Relaxed structures: P63/mmc MoSe2(0001) on P42/mnm TiO2(110)

4 cells of MoSe2(0001) on 2 of TiO2(110), with [1-100] along [001]; the film is strained by +3.2% and −2.0% in the plane and +0.0% along its normal. The learned potential PET-MAD placed the film on the substrate, for up to three pairs of terminations. DFT then relaxed up to 6 Å on each side of the interface, with the rest of the substrate held and the rest of the film rigid, and the same atoms of each slab alone.

The strained slab of P63/mmc MoSe2(0001) alone (16 Mo and 32 Se atoms), relaxed in r2SCAN+rVV10:
48
Lattice="5.9148 0 0 0 6.4877 0 0 0 38.4" pbc="T T F"
Se 4.468 0.815 7.7
Se 1.51 2.437 7.7
Se 4.468 4.059 7.7
Se 1.51 5.681 7.7
Mo 0.508 0.815 9.349
Mo 3.466 2.437 9.349
Mo 0.508 4.059 9.349
Mo 3.466 5.681 9.349
Se 4.468 0.815 10.999
Se 1.51 2.437 10.999
Se 4.468 4.059 10.999
Se 1.51 5.681 10.999
Se 0.468 0.815 14.272
Se 3.425 2.437 14.272
Se 0.468 4.059 14.272
Se 3.425 5.681 14.272
Mo 4.428 0.815 15.926
Mo 1.47 2.437 15.926
Mo 4.428 4.059 15.926
Mo 1.47 5.681 15.926
Se 0.467 0.815 17.58
Se 3.424 2.437 17.58
Se 0.467 4.059 17.58
Se 3.424 5.681 17.58
Se 4.426 0.811 20.835
Se 1.469 2.433 20.835
Se 4.426 4.054 20.835
Se 1.469 5.676 20.835
Mo 0.466 0.81 22.488
Mo 3.423 2.432 22.488
Mo 0.466 4.054 22.488
Mo 3.423 5.676 22.488
Se 4.427 0.809 24.142
Se 1.469 2.431 24.142
Se 4.427 4.053 24.142
Se 1.469 5.675 24.142
Se 0.44 0.809 27.429
Se 3.397 2.431 27.429
Se 0.44 4.053 27.429
Se 3.397 5.675 27.429
Mo 4.402 0.81 29.072
Mo 1.444 2.432 29.072
Mo 4.402 4.054 29.072
Mo 1.444 5.676 29.072
Se 0.441 0.811 30.721
Se 3.399 2.433 30.721
Se 0.441 4.055 30.721
Se 3.399 5.677 30.721
